Relaxed structures from a DFT study of interstitial Al in Cu2Al3 (P-3m1)

They can include metastable forms and reference structures, such as a clean host or a free molecule. Learned potentials proposed many of the starting structures, and made any amorphous part.

A periodic cell (81 Al and 54 Cu atoms), relaxed in r2SCAN:
135
Lattice="6.1526 -10.6565 0 -6.1526 -10.6565 0 0 0 -14.975" pbc="T T T"
Cu 0 -16.577 -14.179
Cu -2.051 -13.025 -14.179
Cu 2.051 -13.025 -14.179
Cu -4.102 -9.473 -14.179
Cu 0 -9.473 -14.179
Cu 4.102 -9.473 -14.179
Cu -2.051 -5.92 -14.179
Cu 2.051 -5.92 -14.179
Cu 0 -2.368 -14.179
Al 0 -18.945 -13.229
Al -2.051 -15.393 -13.229
Al 2.051 -15.393 -13.229
Al -4.102 -11.841 -13.229
Al 0 -11.841 -13.229
Al 4.102 -11.841 -13.229
Al -2.051 -8.288 -13.229
Al 2.051 -8.288 -13.229
Al 0 -4.736 -13.229
Al 0 -16.577 -11.73
Al -2.051 -13.025 -11.73
Al 2.051 -13.025 -11.73
Al -4.102 -9.473 -11.73
Al 0 -9.473 -11.73
Al 4.102 -9.473 -11.73
Al -2.051 -5.92 -11.73
Al 2.051 -5.92 -11.73
Al 0 -2.368 -11.73
Cu 0 -18.945 -10.78
Cu -2.051 -15.393 -10.78
Cu 2.051 -15.393 -10.78
Cu -4.102 -11.841 -10.78
Cu 0 -11.841 -10.78
Cu 4.102 -11.841 -10.78
Cu -2.051 -8.288 -10.78
Cu 2.051 -8.288 -10.78
Cu 0 -4.736 -10.78
Al 0 -14.209 -9.983
Al -2.051 -10.656 -9.983
Al 2.051 -10.656 -9.983
Al -4.102 -7.104 -9.983
Al 0 -7.104 -9.983
Al 4.102 -7.104 -9.983
Al -2.051 -3.552 -9.983
Al 2.051 -3.552 -9.983
Al 0 0 -9.983
Cu 0 -16.577 -9.187
Cu -2.051 -13.025 -9.187
Cu 2.051 -13.025 -9.187
Cu -4.102 -9.473 -9.187
Cu 0 -9.473 -9.187
Cu 4.102 -9.473 -9.187
Cu -2.051 -5.92 -9.187
Cu 2.051 -5.92 -9.187
Cu 0 -2.368 -9.187
Al 0 -18.945 -8.237
Al -2.051 -15.393 -8.237
Al 2.051 -15.393 -8.237
Al -4.102 -11.841 -8.237
Al 0 -11.841 -8.237
Al 4.102 -11.841 -8.237
Al -2.051 -8.288 -8.237
Al 2.051 -8.288 -8.237
Al 0 -4.736 -8.237
Al 0 -16.577 -6.738
Al -2.051 -13.025 -6.738
Al 2.051 -13.025 -6.738
Al -4.102 -9.473 -6.738
Al 0 -9.473 -6.738
Al 4.102 -9.473 -6.738
Al -2.051 -5.92 -6.738
Al 2.051 -5.92 -6.738
Al 0 -2.368 -6.738
Cu 0 -18.945 -5.788
Cu -2.051 -15.393 -5.788
Cu 2.051 -15.393 -5.788
Cu -4.102 -11.841 -5.788
Cu 0 -11.841 -5.788
Cu 4.102 -11.841 -5.788
Cu -2.051 -8.288 -5.788
Cu 2.051 -8.288 -5.788
Cu 0 -4.736 -5.788
Al 0 -14.209 -4.992
Al -2.051 -10.656 -4.992
Al 2.051 -10.656 -4.992
Al -4.102 -7.104 -4.992
Al 0 -7.104 -4.992
Al 4.102 -7.104 -4.992
Al -2.051 -3.552 -4.992
Al 2.051 -3.552 -4.992
Al 0 0 -4.992
Cu 0 -16.577 -4.196
Cu -2.051 -13.025 -4.196
Cu 2.051 -13.025 -4.196
Cu -4.102 -9.473 -4.196
Cu 0 -9.473 -4.196
Cu 4.102 -9.473 -4.196
Cu -2.051 -5.92 -4.196
Cu 2.051 -5.92 -4.196
Cu 0 -2.368 -4.196
Al 0 -18.945 -3.245
Al -2.051 -15.393 -3.245
Al 2.051 -15.393 -3.245
Al -4.102 -11.841 -3.245
Al 0 -11.841 -3.245
Al 4.102 -11.841 -3.245
Al -2.051 -8.288 -3.245
Al 2.051 -8.288 -3.245
Al 0 -4.736 -3.245
Al 0 -16.577 -1.746
Al -2.051 -13.025 -1.746
Al 2.051 -13.025 -1.746
Al -4.102 -9.473 -1.746
Al 0 -9.473 -1.746
Al 4.102 -9.473 -1.746
Al -2.051 -5.92 -1.746
Al 2.051 -5.92 -1.746
Al 0 -2.368 -1.746
Cu 0 -18.945 -0.796
Cu -2.051 -15.393 -0.796
Cu 2.051 -15.393 -0.796
Cu -4.102 -11.841 -0.796
Cu 0 -11.841 -0.796
Cu 4.102 -11.841 -0.796
Cu -2.051 -8.288 -0.796
Cu 2.051 -8.288 -0.796
Cu 0 -4.736 -0.796
Al 0 -14.209 0
Al -2.051 -10.656 0
Al 2.051 -10.656 0
Al -4.102 -7.104 0
Al 0 -7.104 0
Al 4.102 -7.104 0
Al -2.051 -3.552 0
Al 2.051 -3.552 0
Al 0 0 0

A periodic cell (82 Al and 54 Cu atoms), relaxed in r2SCAN:
136
Lattice="6.1526 -10.6565 0 -6.1526 -10.6565 0 0 0 -14.975" pbc="T T T"
Cu -4.097 -9.469 -14.184
Cu 4.099 -9.469 -14.184
Cu 0.001 -9.427 -14.191
Cu -2.012 -5.941 -14.191
Cu 2.014 -5.941 -14.191
Cu 0.001 -2.371 -14.184
Cu 0.001 -16.533 -14.139
Cu -2.013 -13.045 -14.137
Cu 2.016 -13.045 -14.139
Al -2.179 -15.466 -13.259
Al 2.18 -15.465 -13.259
Al 0.002 -11.69 -13.261
Al 0 -18.961 -13.249
Al -4.117 -11.83 -13.249
Al 4.119 -11.83 -13.249
Al -2.051 -8.288 -13.226
Al 2.052 -8.287 -13.226
Al 0.001 -4.735 -13.226
Al 0 -14.206 -12.481
Al 0 -16.722 -11.7
Al -2.18 -12.95 -11.7
Al 2.181 -12.95 -11.701
Al -4.101 -9.471 -11.733
Al 0.001 -9.454 -11.71
Al 4.102 -9.471 -11.733
Al -2.034 -5.929 -11.71
Al 2.035 -5.929 -11.71
Al 0.001 -2.368 -11.733
Cu 0 -18.987 -10.769
Cu -2.015 -15.372 -10.82
Cu 2.017 -15.371 -10.82
Cu 0.001 -11.884 -10.824
Cu -4.139 -11.817 -10.768
Cu 4.141 -11.817 -10.768
Cu -2.054 -8.29 -10.775
Cu 2.054 -8.29 -10.775
Cu 0.001 -4.732 -10.775
Al -2.036 -10.657 -9.979
Al 2.037 -10.656 -9.979
Al -4.095 -7.092 -9.98
Al 0 -7.104 -9.96
Al 4.095 -7.092 -9.978
Al -2.057 -3.563 -9.979
Al 2.058 -3.563 -9.978
Al -6.152 -10.655 -9.949
Al 0 -14.209 -9.796
Cu 0 -16.588 -9.168
Cu -2.061 -13.019 -9.168
Cu 2.061 -13.019 -9.169
Cu -4.093 -9.468 -9.191
Cu 0 -9.457 -9.164
Cu 4.095 -9.468 -9.191
Cu -2.038 -5.927 -9.165
Cu 2.039 -5.927 -9.165
Cu 0 -2.375 -9.191
Al 0.001 -18.945 -8.233
Al -2.077 -15.407 -8.243
Al 2.078 -15.408 -8.243
Al -4.102 -11.84 -8.233
Al 0 -11.81 -8.244
Al 4.102 -11.84 -8.232
Al -2.048 -8.286 -8.224
Al 2.049 -8.286 -8.224
Al 0 -4.738 -8.225
Al 0 -16.572 -6.733
Al -2.046 -13.026 -6.733
Al 2.047 -13.026 -6.733
Al -4.099 -9.471 -6.745
Al 0.001 -9.464 -6.723
Al 4.1 -9.471 -6.744
Al -2.043 -5.924 -6.723
Al 2.044 -5.924 -6.723
Al 0 -2.369 -6.744
Cu 0 -18.946 -5.795
Cu -2.051 -15.392 -5.795
Cu 2.051 -15.392 -5.795
Cu -4.103 -11.839 -5.795
Cu 0.001 -11.84 -5.795
Cu 4.103 -11.839 -5.795
Cu -2.054 -8.29 -5.776
Cu 2.055 -8.29 -5.776
Cu 0 -4.731 -5.776
Al -2.048 -17.756 -4.992
Al 2.049 -17.756 -4.992
Al -4.096 -14.208 -4.992
Al 0 -14.208 -4.992
Al 4.097 -14.208 -4.992
Al -2.047 -10.661 -4.992
Al 2.049 -10.66 -4.992
Al 0 -7.104 -4.986
Al 0 0.001 -4.999
Cu 0 -16.576 -4.19
Cu -2.05 -13.024 -4.19
Cu 2.052 -13.024 -4.19
Cu -4.097 -9.47 -4.208
Cu 0.001 -9.47 -4.189
Cu 4.098 -9.47 -4.208
Cu -2.049 -5.92 -4.189
Cu 2.05 -5.92 -4.189
Cu 0.001 -2.372 -4.208
Al 0 -18.953 -3.261
Al -2.046 -15.389 -3.252
Al 2.047 -15.39 -3.252
Al -4.108 -11.836 -3.261
Al 0 -11.845 -3.252
Al 4.11 -11.836 -3.261
Al -2.052 -8.289 -3.24
Al 2.053 -8.289 -3.24
Al 0 -4.733 -3.24
Al -4.104 -9.473 -1.76
Al 0.001 -9.471 -1.752
Al 4.105 -9.473 -1.759
Al -2.05 -5.92 -1.752
Al 2.051 -5.92 -1.752
Al 0.001 -2.364 -1.76
Al 0 -16.608 -1.742
Al -2.077 -13.008 -1.742
Al 2.079 -13.008 -1.742
Cu 0 -18.959 -0.82
Cu -2.061 -15.398 -0.816
Cu 2.062 -15.398 -0.816
Cu -4.114 -11.832 -0.82
Cu 0.001 -11.828 -0.817
Cu 4.115 -11.833 -0.82
Cu -2.057 -8.292 -0.794
Cu 2.059 -8.291 -0.793
Cu 0.001 -4.727 -0.794
Al 0.001 -14.207 -0.191
Al -2.036 -17.759 -0.006
Al 2.037 -17.76 -0.005
Al -4.094 -14.195 -0.006
Al 4.096 -14.196 -0.005
Al -2.057 -10.668 -0.006
Al 2.059 -10.668 -0.006
Al 0.001 -7.103 -0.036
Al 0.001 0.001 -0.024

A periodic cell (82 Al and 54 Cu atoms), relaxed in r2SCAN:
136
Lattice="6.1526 -10.6565 0 -6.1526 -10.6565 0 0 0 -14.975" pbc="T T T"
Al -0.003 -14.202 -14.958
Al -6.135 -10.662 -14.891
Cu 0.014 -16.587 -14.19
Cu 2.071 -13.026 -14.19
Cu -4.068 -9.481 -14.166
Cu -0.009 -9.461 -14.201
Cu 4.086 -9.46 -14.184
Cu -2.07 -5.906 -14.192
Cu 2.04 -5.911 -14.201
Cu 0.029 -2.388 -14.166
Cu -2.051 -13.02 -14.15
Al -0.031 -18.941 -13.246
Al -2.042 -15.457 -13.25
Al 2.049 -15.388 -13.229
Al 0.064 -11.809 -13.25
Al 4.087 -11.809 -13.246
Al 2.02 -8.267 -13.241
Al -2.058 -8.243 -13.235
Al -0.042 -4.748 -13.236
Al -4.082 -13.549 -12.734
Al -2.618 -11.002 -12.738
Al 0.012 -16.574 -11.729
Al -1.732 -13.203 -11.66
Al 2.058 -13.029 -11.729
Al -0.045 -9.467 -11.745
Al -4.248 -9.352 -11.684
Al 4.047 -9.436 -11.733
Al -2.062 -5.91 -11.726
Al 2.028 -5.877 -11.746
Al -0.173 -2.293 -11.685
Cu -4.092 -11.842 -10.889
Cu -0.073 -18.919 -10.762
Cu -2.02 -15.455 -10.752
Cu 2.055 -15.391 -10.78
Cu 0.074 -11.828 -10.752
Cu 4.048 -11.784 -10.763
Cu -2.08 -8.265 -10.769
Cu 2.002 -8.255 -10.792
Cu -0.031 -4.715 -10.77
Al 2.038 -17.755 -9.962
Al -4.095 -14.19 -10.01
Al 4.094 -14.194 -9.963
Al -6.128 -10.665 -9.979
Al -2.059 -10.664 -10.011
Al 2.048 -10.618 -9.96
Al -0.026 -7.084 -9.995
Al 4.071 -7.114 -9.96
Al 0.036 -14.225 -9.884
Cu -0.008 -16.596 -9.178
Cu -2.04 -13.026 -9.167
Cu 2.068 -13.001 -9.179
Cu -4.086 -9.462 -9.158
Cu -0.015 -9.462 -9.207
Cu 4.121 -9.479 -9.186
Cu -2.06 -5.91 -9.179
Cu 2.038 -5.904 -9.208
Cu 0.003 -2.379 -9.16
Al -4.095 -11.839 -8.27
Al 2.05 -8.283 -8.252
Al 0.009 -18.95 -8.223
Al -2.051 -15.399 -8.229
Al 2.058 -15.392 -8.225
Al 0.01 -11.83 -8.229
Al 4.115 -11.839 -8.224
Al -2.052 -8.274 -8.229
Al -0.009 -4.735 -8.23
Al 2.047 -5.915 -6.75
Al 0.006 -16.578 -6.736
Al -2.052 -13.019 -6.73
Al 2.059 -13.021 -6.736
Al -4.093 -9.478 -6.725
Al -0.003 -9.465 -6.75
Al 4.104 -9.469 -6.744
Al -2.048 -5.917 -6.73
Al 0.014 -2.365 -6.726
Cu 0.002 -18.948 -5.783
Cu -2.051 -15.392 -5.793
Cu 2.052 -15.389 -5.779
Cu -4.095 -11.839 -5.792
Cu 0.004 -11.833 -5.793
Cu 4.109 -11.833 -5.784
Cu -2.043 -8.287 -5.781
Cu 2.049 -8.283 -5.813
Cu 0.006 -4.736 -5.782
Al -2.049 -17.76 -5.004
Al -4.096 -14.201 -4.986
Al 0 -14.204 -4.998
Al -6.137 -10.66 -4.992
Al -2.051 -10.658 -4.985
Al 2.055 -10.651 -5.004
Al -4.097 -7.108 -4.996
Al 0.003 -7.101 -4.987
Al -2.041 -3.547 -4.997
Cu 0.01 -16.576 -4.206
Cu -2.047 -13.022 -4.183
Cu 2.059 -13.026 -4.206
Cu -4.096 -9.474 -4.18
Cu 0.003 -9.469 -4.207
Cu 4.116 -9.476 -4.209
Cu -2.051 -5.916 -4.199
Cu 2.053 -5.917 -4.208
Cu 0.008 -2.365 -4.181
Al 0.003 -18.941 -3.251
Al -2.041 -15.401 -3.26
Al 0.016 -11.837 -3.26
Al 4.104 -11.838 -3.252
Al 2.074 -8.297 -3.272
Al 2.055 -15.39 -3.242
Al -4.093 -11.841 -3.215
Al -2.053 -8.288 -3.244
Al 0.002 -4.727 -3.245
Al 0.012 -16.584 -1.759
Al 2.067 -13.024 -1.759
Al 4.124 -9.481 -1.753
Al 0.038 -9.449 -1.767
Al 2.053 -5.957 -1.767
Al -2.05 -5.916 -1.755
Al -2.017 -13.039 -1.737
Al -4.127 -9.472 -1.729
Al -0.009 -2.339 -1.729
Cu -0.008 -18.945 -0.811
Cu -2.019 -15.421 -0.825
Cu 2.056 -15.391 -0.789
Cu 0.044 -11.847 -0.825
Cu 4.102 -11.827 -0.812
Cu -2.043 -8.265 -0.81
Cu 2.062 -8.29 -0.812
Cu -0.012 -4.748 -0.811
Cu -4.106 -11.832 -0.715
Al -2.018 -10.647 -0.255
Al 2.063 -3.577 -0.255
Al 2.057 -10.646 -0.02
Al -4.103 -7.119 -0.006
Al 0 -7.1 0.001
Al 4.1 -7.108 -0.019
Al -2.035 -3.537 -0.007
